Computed properties of RaSr2Se3 (P-3m1)

The starting structure is a guess, made by putting other elements into another crystal's structure, with its cell estimated from like compounds, by learned potentials and a fit to DFT's volumes.

The geometry is from r2SCAN (our DFT code, 540 eV cutoff) under symmetry constraints. Single-point runs followed with the hybrid HSE06 (our DFT code). Values from PBEsol (our DFT code) and the machine-learned potential PET-MAD-S 1.6 follow a separate relaxation.

Computing times, on virtual CPUs of a shared AMD EPYC server
Method | k-points | One run
r2SCAN (our DFT code) | 6×6×2 | 38 s on 1 CPU
PBEsol (our DFT code) | 6×6×2 | 25 s on 1 CPU
r2SCAN+D3(BJ)-ATM (our DFT code) | 6×6×2 | 29 s on 1 CPU
HSE06 (our DFT code) | 4×4×1 | 62 s on 1 CPU
M05-2X (VASP) | 4×4×1 | not given
HSE06+BSE (VASP) | 7×7×2 | not given
PET-MAD-S 1.6 | n/a | under 1 s on 1 CPU
One run is the wall time to compute the 6-atom cell from scratch, at fixed geometry with those k-points, plus any analysis of its bands, orbitals and charges, which differs between methods. The time of a method with +BSE in its name includes its semilocal bands and screening, but not the run whose gap it borrows.

Spin-orbit coupling is left out of the properties listed below, though the crystal holds Ra.

Property | r2SCAN | HSE06 | PBEsol | PET-MAD-S 1.6
Band gap (eV) | 2.54 | 2.97 | 1.95 | n/a
Formation energy (eV/atom) | −2.314 | n/a | −2.005 | −2.309
Volume per atom (Å³) | 33.78 | n/a | 32.46 | 33.76
Mean static permittivity | 11.2 | n/a | 12.4 | n/a
Bulk modulus (GPa) | n/a | n/a | 42 | 40
Harmonic-mean electron mass (m_e) | 0.416 | n/a | 0.394 | n/a
Harmonic-mean hole mass (m_e) | 0.56 | n/a | 0.42 | n/a

In r2SCAN the gap is indirect; the valence edge is mainly Se p; the conduction edge is mainly Sr d and Ra d. M05-2X typically makes a semiconductor's gap 2.1 eV too wide. The hybrid M05-2X in the program VASP disagrees on the band gap, giving 5.18 eV. Excitons were added by the Bethe-Salpeter equation (HSE06+BSE, in VASP), on r2SCAN bands moved rigidly to the gap of HSE06. The equation's k-mesh and limited bands can put its refractive index 5% off, or 10% near the absorption edge. HSE06's gap is often 1 to 3 eV too narrow in a wide-gap crystal, and about 1 eV in a thin film, which puts the excitons too low by as much, and an index up to 15% too high. In HSE06+BSE, the mean refractive index at 589 nm is 2.57.

At 0 K, r2SCAN finds no imaginary vibration at the zone centre.

The crystal is trigonal (P-3m1). Its primitive cell in fractional coordinates:
a, b, c = 4.563, 4.563, 11.243 Å; α, β, γ = 90°, 90°, 120°
Se 0 0 0.5
Se 0.6667 0.3333 0.8144
Se 0.3333 0.6667 0.1856
Sr 0.6667 0.3333 0.3425
Sr 0.3333 0.6667 0.6575
Ra 0 0 0

Ra has 6 Se at 3.36 Å; Sr has 6 Se at 3.17 Å.